Relaxed structures: Fm-3m KCl(100) on I41/a BaAu2O4(112)

6 cells of KCl(100) on 2 of BaAu2O4(112), with [011] along [1-10]; the film is strained by +3.7% and +3.0% in the plane and −0.7% along its normal. The learned potential PET-MAD placed the film on the substrate, for up to three pairs of terminations. DFT then relaxed up to 6 Å on each side of the interface, with the rest of the substrate held and the rest of the film rigid, and the same atoms of each slab alone.

The interface (48 Au, 24 Ba, 36 Cl, 36 K and 96 O atoms), relaxed in r2SCAN+rVV10:
240
Lattice="0 9.0873 0 -13.7235 0 0 0 0 51.2" pbc="T T F"
O -13.669 6.757 6.664
O -6.807 6.757 6.664
Au -12.075 5.747 7.24
Au -5.214 5.747 7.24
O -11.758 8.831 7.405
O -4.896 8.831 7.405
O -7.552 2.382 7.461
O -0.69 2.382 7.461
Au -13.545 8.186 8.068
Au -6.683 8.186 8.068
O -8.7 2.078 8.184
O -1.838 2.078 8.184
Ba -11.78 2.261 8.185
Ba -4.918 2.261 8.185
Ba -8.217 4.827 8.218
Ba -1.356 4.827 8.218
Au -10.137 8.091 8.288
Au -3.276 8.091 8.288
O -10.776 4.792 8.455
O -3.915 4.792 8.455
O -8.322 7.433 8.924
O -1.46 7.433 8.924
O -13.398 0.555 9.46
O -6.537 0.555 9.46
Au -8.346 1.225 9.992
Au -1.485 1.225 9.992
O -12.964 3.973 9.96
O -6.102 3.973 9.96
Au -11.763 5.579 10.072
Au -4.901 5.579 10.072
O -10.693 7.257 10.132
O -3.831 7.257 10.132
O -10.227 1.804 10.477
O -3.365 1.804 10.477
O -8.605 4.174 10.96
O -1.743 4.174 10.96
O -12.756 6.395 11.608
O -5.894 6.395 11.608
Ba -12.012 0.013 11.683
Ba -5.151 0.013 11.683
Au -10.323 3.416 11.673
Au -6.902 3.396 11.695
Au -3.461 3.416 11.673
Au -0.04 3.396 11.695
Ba -8.566 6.835 11.691
Ba -1.704 6.835 11.691
O -7.913 0.387 11.791
O -1.051 0.387 11.791
O -12.033 2.657 12.432
O -5.171 2.657 12.432
O -10.426 5.09 12.8
O -3.564 5.09 12.8
Au -8.815 1.136 13.407
Au -1.953 1.136 13.407
O -7.715 2.818 13.436
O -0.853 2.818 13.436
Au -12.246 5.68 13.407
Au -5.384 5.68 13.407
O -9.915 8.541 13.378
O -3.054 8.541 13.378
O -7.204 6.269 14.014
O -0.342 6.269 14.014
O -12.459 8.702 14.382
O -5.597 8.702 14.382
O -9.748 1.886 15.018
O -2.886 1.886 15.018
Ba -12.457 2.272 15.11
Ba -5.595 2.272 15.11
Ba -9.026 4.544 15.11
Ba -2.164 4.544 15.11
Au -10.741 7.951 15.11
Au -7.311 7.951 15.11
Au -3.88 7.951 15.11
Au -0.449 7.951 15.11
O -11.735 4.929 15.201
O -4.874 4.929 15.201
O -9.024 7.201 15.837
O -2.162 7.201 15.837
O -7.417 0.546 16.205
O -0.555 0.546 16.205
Au -9.237 1.136 16.812
Au -2.375 1.136 16.812
O -6.907 3.997 16.783
O -0.045 3.997 16.783
Au -12.668 5.68 16.812
Au -5.806 5.68 16.812
O -11.568 7.362 16.841
O -4.706 7.362 16.841
O -11.057 1.726 17.419
O -4.195 1.726 17.419
O -9.45 4.158 17.787
O -2.588 4.158 17.787
O -13.601 6.43 18.423
O -6.739 6.43 18.423
Ba -12.879 0 18.514
Ba -6.017 0 18.514
Au -11.164 3.408 18.514
Au -7.733 3.408 18.514
Au -4.302 3.408 18.514
Au -0.871 3.408 18.514
Ba -9.448 6.816 18.514
Ba -2.586 6.816 18.514
O -8.727 0.386 18.606
O -1.865 0.386 18.606
O -12.877 2.657 19.242
O -6.015 2.657 19.242
O -11.27 5.09 19.61
O -4.408 5.09 19.61
Au -9.659 1.136 20.217
Au -2.798 1.136 20.217
O -8.559 2.818 20.246
O -1.697 2.818 20.246
Au -13.09 5.68 20.217
Au -6.228 5.68 20.217
O -10.76 8.541 20.188
O -3.898 8.541 20.188
O -8.048 6.269 20.824
O -1.187 6.269 20.824
O -13.303 8.702 21.192
O -6.441 8.702 21.192
O -10.592 1.901 21.799
O -3.769 1.934 21.765
Ba -13.3 2.326 21.91
Ba -6.46 2.313 21.945
Ba -9.881 4.579 21.945
Au -11.58 7.949 21.917
Au -8.149 7.954 21.914
Au -4.723 7.951 21.928
Au -1.295 7.957 21.895
Ba -3.026 4.577 21.952
O -12.585 4.97 22.027
O -5.721 4.988 22.04
O -9.867 7.225 22.657
O -3.004 7.221 22.653
O -1.412 0.606 22.873
O -8.232 0.557 22.967
Au -10.056 1.099 23.541
Au -3.245 1.097 23.489
O -7.771 4.07 23.585
O -0.912 4.06 23.594
Au -13.579 5.725 23.63
Au -6.738 5.747 23.634
O -12.366 7.339 23.653
O -5.508 7.345 23.675
O -11.884 1.643 24.177
O -5.054 1.616 24.195
O -3.451 3.947 24.613
O -10.328 4.051 24.604
O -2.646 0.189 25.12
O -7.74 6.511 25.108
O -0.788 6.476 25.163
Ba -13.628 9.01 25.244
O -9.476 0.311 25.268
Au -8.649 3.245 25.345
Au -1.74 3.18 25.334
Au -12.045 3.333 25.294
Au -5.181 3.294 25.338
Ba -10.366 6.728 25.486
Ba -3.408 6.65 25.538
Ba -6.704 8.971 25.487
O -6.921 2.544 25.989
O -0.01 2.542 26.061
O -12.217 4.955 26.288
O -5.243 4.88 26.401
Au -3.011 1.246 26.728
Au -10.256 1.355 26.733
O -4.427 8.877 26.864
O -11.46 8.821 26.984
K -13.719 4.389 28.286
Cl -11.148 2.275 28.723
Cl -2.816 2.251 28.837
K -8.816 4.235 28.84
Cl -2.143 6.722 28.751
K -5.092 4.275 28.881
K -13.202 8.507 28.962
Cl -11.16 6.234 29.116
Cl -6.99 6.683 29.072
Cl -7.02 1.712 29.154
K -9.271 8.645 29.198
K -4.702 8.687 29.306
Cl -13.695 4.181 31.995
Cl -4.54 4.251 32.039
K -2.193 6.472 31.966
Cl -13.614 8.824 32.008
K -6.822 1.935 32.146
K -11.357 2.039 32.085
K -2.246 1.99 32.08
Cl -9.049 4.202 32.083
K -11.376 6.391 32.124
K -6.85 6.517 32.137
Cl -9.194 8.78 32.191
Cl -4.454 8.77 32.246
Cl -11.379 1.957 35.199
Cl -6.804 1.957 35.199
Cl -2.23 1.957 35.199
K -13.666 4.229 35.199
K -9.092 4.229 35.199
K -4.517 4.229 35.199
Cl -11.379 6.501 35.199
Cl -6.804 6.501 35.199
Cl -2.23 6.501 35.199
K -13.666 8.773 35.199
K -9.092 8.773 35.199
K -4.517 8.773 35.199
K -11.379 1.957 38.298
K -6.804 1.957 38.298
K -2.23 1.957 38.298
Cl -13.666 4.229 38.298
Cl -9.092 4.229 38.298
Cl -4.517 4.229 38.298
K -11.379 6.501 38.298
K -6.804 6.501 38.298
K -2.23 6.501 38.298
Cl -13.666 8.773 38.298
Cl -9.092 8.773 38.298
Cl -4.517 8.773 38.298
Cl -11.386 1.955 41.4
Cl -6.811 1.955 41.4
Cl -2.237 1.955 41.4
K -13.655 4.237 41.404
K -9.08 4.237 41.404
K -4.506 4.237 41.404
Cl -11.386 6.498 41.4
Cl -6.811 6.498 41.4
Cl -2.237 6.498 41.4
K -13.655 8.781 41.404
K -9.08 8.781 41.404
K -4.506 8.781 41.404
K -11.379 1.957 44.479
K -6.805 1.957 44.479
K -2.23 1.957 44.479
Cl -13.668 4.226 44.5
Cl -9.093 4.226 44.5
Cl -4.519 4.226 44.5
K -11.379 6.5 44.479
K -6.805 6.5 44.479
K -2.23 6.5 44.479
Cl -13.668 8.769 44.5
Cl -9.093 8.769 44.5
Cl -4.519 8.769 44.5

The strained slab of Fm-3m KCl(100) alone (36 Cl and 36 K atoms), relaxed in r2SCAN+rVV10:
72
Lattice="0 9.0873 0 -13.7235 0 0 0 0 28.8" pbc="T T F"
Cl -11.38 1.969 6.65
Cl -2.23 1.972 6.649
Cl -6.807 1.969 6.652
K -13.662 4.242 6.679
K -9.089 4.239 6.681
K -4.516 4.244 6.676
Cl -11.377 6.512 6.656
Cl -6.807 6.512 6.654
Cl -2.23 6.516 6.652
K -13.665 8.783 6.68
K -9.088 8.782 6.681
K -4.516 8.786 6.679
K -11.371 1.968 9.743
K -6.799 1.968 9.741
K -2.218 1.966 9.743
Cl -13.663 4.24 9.749
Cl -9.09 4.24 9.749
Cl -4.513 4.239 9.746
K -11.372 6.512 9.742
K -6.797 6.511 9.742
K -2.23 6.511 9.742
Cl -13.663 8.786 9.748
Cl -4.515 8.782 9.746
Cl -9.087 8.788 9.751
Cl -11.373 1.965 12.85
Cl -6.798 1.965 12.85
Cl -2.224 1.965 12.85
K -13.66 4.237 12.85
K -9.086 4.237 12.85
K -4.511 4.237 12.85
Cl -11.373 6.509 12.85
Cl -6.798 6.509 12.85
Cl -2.224 6.509 12.85
K -13.66 8.781 12.85
K -9.086 8.781 12.85
K -4.511 8.781 12.85
K -11.373 1.965 15.949
K -6.798 1.965 15.949
K -2.224 1.965 15.949
Cl -13.66 4.237 15.949
Cl -9.086 4.237 15.949
Cl -4.511 4.237 15.949
K -11.373 6.509 15.949
K -6.798 6.509 15.949
K -2.224 6.509 15.949
Cl -13.66 8.781 15.949
Cl -9.086 8.781 15.949
Cl -4.511 8.781 15.949
Cl -11.38 1.963 19.051
Cl -6.805 1.963 19.051
Cl -2.231 1.963 19.051
K -13.649 4.245 19.054
K -9.074 4.245 19.054
K -4.5 4.245 19.054
Cl -11.38 6.506 19.051
Cl -6.805 6.506 19.051
Cl -2.231 6.506 19.051
K -13.649 8.789 19.054
K -9.074 8.789 19.054
K -4.5 8.789 19.054
K -11.373 1.965 22.129
K -6.799 1.965 22.129
K -2.224 1.965 22.129
K -11.373 6.508 22.129
K -6.799 6.508 22.129
K -2.224 6.508 22.129
Cl -13.662 4.234 22.151
Cl -9.087 4.234 22.151
Cl -4.513 4.234 22.151
Cl -13.662 8.777 22.151
Cl -9.087 8.777 22.151
Cl -4.513 8.777 22.151
